Relaxed surfaces of AgCd2InS4 (Pmn21)

Miller indices refer to the conventional cell with roughly a = 8.2 Å, b = 7.1 Å, c = 6.7 Å. A slab's termination, or an adsorbate's site, needn't be the most stable one. Unless it was free, the lattice is the bulk crystal's, which may come from another functional.

A (110) slab (4 Ag, 8 Cd, 4 In and 16 S atoms), relaxed in r2SCAN+rVV10:
32
Lattice="6.7273 0 0 0 10.8971 0 0 0 24.2235" pbc="T T F"
S 0.805 10.285 7.132
S 4.228 7.515 7.56
Ag 3.093 9.686 7.793
Cd 6.497 8.284 8.068
S 0.827 3.168 8.419
S 4.31 0.762 8.946
In 0.091 0.874 8.921
Cd 3.161 2.943 9.139
S 0.96 6.891 9.79
In 3.429 6.948 9.782
Cd 0.041 4.602 10.339
S 4.241 4.698 10.482
S 0.883 0.067 11.152
Cd 3.43 10.799 11.186
Ag 0.065 8.579 11.458
S 4.247 8.452 11.588
S 0.883 3.911 12.636
Ag 3.429 3.784 12.766
Cd 0.067 1.564 13.038
S 4.246 1.399 13.072
S 0.877 7.665 13.741
Cd 3.405 7.761 13.885
In 0.066 5.414 14.442
S 4.324 5.472 14.434
Cd 6.525 9.42 15.084
In 3.455 0.591 15.303
S 0.946 0.704 15.277
S 4.191 9.195 15.804
Cd 3.133 4.079 16.155
Ag 6.456 2.676 16.43
S 0.865 4.847 16.663
S 4.168 2.078 17.091

A (120) slab (8 Ag, 16 Cd, 8 In and 32 S atoms), relaxed in r2SCAN+rVV10:
64
Lattice="6.7273 0 0 0 18.0082 0 0 0 28.4982" pbc="T T F"
S 4.211 4.527 7.08
S 0.772 7.289 7.454
Cd 6.473 5.095 7.794
Ag 3.039 6.494 7.921
S 4.165 0.78 8.666
In 3.473 3.102 8.916
S 0.979 3.195 8.919
Cd 6.428 1.137 9.436
S 4.293 8.083 9.578
In 0.076 8.168 9.609
S 0.82 10.499 9.88
S 4.15 14.985 10.268
Cd 3.165 10.081 10.489
Ag 3.555 17.417 10.7
Cd 6.4 15.447 11.046
S 0.949 17.584 10.954
S 4.249 4.109 11.101
Ag 0.082 4.216 11.086
Cd 3.424 6.472 11.353
S 0.874 6.639 11.425
Cd 0.016 11.324 12.121
S 4.216 11.457 12.241
In 3.386 13.818 12.249
S 0.919 13.693 12.307
S 4.346 0.443 12.935
In 0.09 0.546 13.091
Cd 3.439 2.798 13.103
S 0.887 2.871 13.161
Cd 0.066 7.522 13.647
S 4.239 7.484 13.573
Ag 3.375 9.834 14.066
S 0.831 9.907 14.066
S 4.195 14.695 14.432
Ag 0.012 14.768 14.433
S 0.876 17.119 14.925
Cd 3.429 17.08 14.852
S 4.25 3.723 15.337
Cd 0.075 3.796 15.396
In 3.454 6.048 15.407
S 0.983 6.151 15.563
In 0.022 10.784 16.25
S 4.282 10.909 16.191
S 0.852 13.146 16.257
Cd 3.38 13.278 16.378
Cd 0.06 0.122 17.145
S 4.238 17.964 17.074
Ag 3.445 2.378 17.412
S 0.885 2.485 17.397
S 4.313 7.018 17.544
Cd 3.037 9.155 17.452
Ag 0.191 7.185 17.798
Cd 6.529 14.521 18.009
S 0.787 9.617 18.23
S 4.184 14.104 18.619
In 3.44 16.434 18.89
S 0.929 16.519 18.92
Cd 3.065 5.457 19.063
S 4.343 3.399 19.579
In 0.11 3.492 19.582
S 0.801 5.814 19.832
Ag 6.402 0.1 20.577
Cd 3.11 1.499 20.705
S 4.136 17.313 21.044
S 0.847 2.067 21.419

A (010) slab (4 Ag, 8 Cd, 4 In and 16 S atoms), relaxed in r2SCAN+rVV10:
32
Lattice="6.7273 0 0 0 8.2775 0 0 0 26.1835" pbc="T T F"
S 4.103 2.106 6.999
S 4.103 6.172 6.999
Cd 6.364 2.03 7.845
Cd 6.364 6.248 7.845
S 0.923 4.139 8.219
In 3.422 4.139 8.163
Ag 3.522 0 8.278
S 0.917 0 8.551
Ag 0.027 4.139 10.619
S 4.205 4.139 10.564
S 4.349 0 10.74
In 0.093 0 10.905
Cd 3.437 2.09 11.83
Cd 3.437 6.187 11.83
S 0.887 2.084 11.936
S 0.887 6.194 11.936
S 4.25 2.055 14.247
S 4.25 6.223 14.247
Cd 0.073 2.049 14.353
Cd 0.073 6.229 14.353
In 3.457 4.139 15.278
S 0.985 4.139 15.443
S 0.842 0 15.62
Ag 3.391 0 15.565
S 4.28 4.139 17.632
Ag 0.158 4.139 17.906
In 0.058 0 18.021
S 4.287 0 17.964
Cd 3.001 2.109 18.339
Cd 3.001 6.169 18.339
S 0.74 2.033 19.184
S 0.74 6.244 19.184

A (100) slab (4 Ag, 8 Cd, 4 In and 16 S atoms), relaxed in r2SCAN+rVV10 with the first 16 atoms held:
32
Lattice="6.7273 0 0 0 7.0873 0 0 0 28.916" pbc="T T F"
In 0.004 1.217 11.339
S 4.261 1.233 11.339
Ag 3.354 5.937 11.339
S 0.811 5.972 11.339
S 0.82 2.341 13.378
Cd 3.358 2.348 13.418
S 4.183 4.747 13.438
Cd 6.722 4.739 13.398
S 4.175 1.115 15.477
Ag 6.717 1.151 15.477
S 0.897 5.854 15.477
In 3.367 5.87 15.477
Cd 3.358 2.348 17.537
S 4.183 4.747 17.516
S 0.82 2.341 17.577
Cd 6.722 4.739 17.557
S 0.9 5.631 7.017
S 4.158 1.184 7.115
Ag 6.499 0.626 7.73
In 3.093 6.233 7.717
Cd 3.392 2.345 9.211
Cd 0.053 4.756 9.217
S 0.833 2.319 9.298
S 4.229 4.73 9.269
S 4.225 1.217 19.634
In 6.716 1.213 19.627
S 0.855 5.978 19.607
Ag 3.467 5.775 19.772
Cd 3.166 2.932 21.153
Cd 6.341 4.536 21.256
S 0.788 2.36 21.65
S 4.107 4.974 22.062
